Relaxed structures from a DFT study of a free-standing (-111) film of 2 cation layers cut from monoclinic (P21/c) HfO2; bare

They can include metastable forms, forms that only their symmetry keeps from distorting, and reference structures, such as a clean host or a free molecule. Many lattices were held, and may come from another functional. Learned potentials proposed many of the starting structures, and made any amorphous part.

A film (8 Hf and 16 O atoms), relaxed in r2SCAN+rVV10:
24
Lattice="6.6928 0 0 3.2212 6.5086 0 0 0 19.6" pbc="T T F"
O 8.473 4.282 7
O 5.497 3.488 7.418
O 0.286 0.121 7.536
Hf 3.528 4.437 7.873
O 3.373 2.342 7.969
Hf 5.354 1.527 8.143
O 7.185 6.452 8.096
Hf 2.056 0.861 8.445
Hf 7.106 4.385 8.416
O 7.274 2.259 8.937
O 5.122 5.346 9.146
O 2.345 4.651 9.496
O 5.092 1.748 10.104
O 2.316 1.054 10.454
O 6.857 4.14 10.663
Hf 7.025 2.014 11.184
Hf 5.381 5.539 11.155
Hf 8.777 4.872 11.457
O 3.474 6.456 11.504
O 4.065 4.058 11.632
Hf 3.91 1.963 11.727
O 7.151 6.279 12.063
O 1.94 2.912 12.183
O 5.657 2.117 12.6
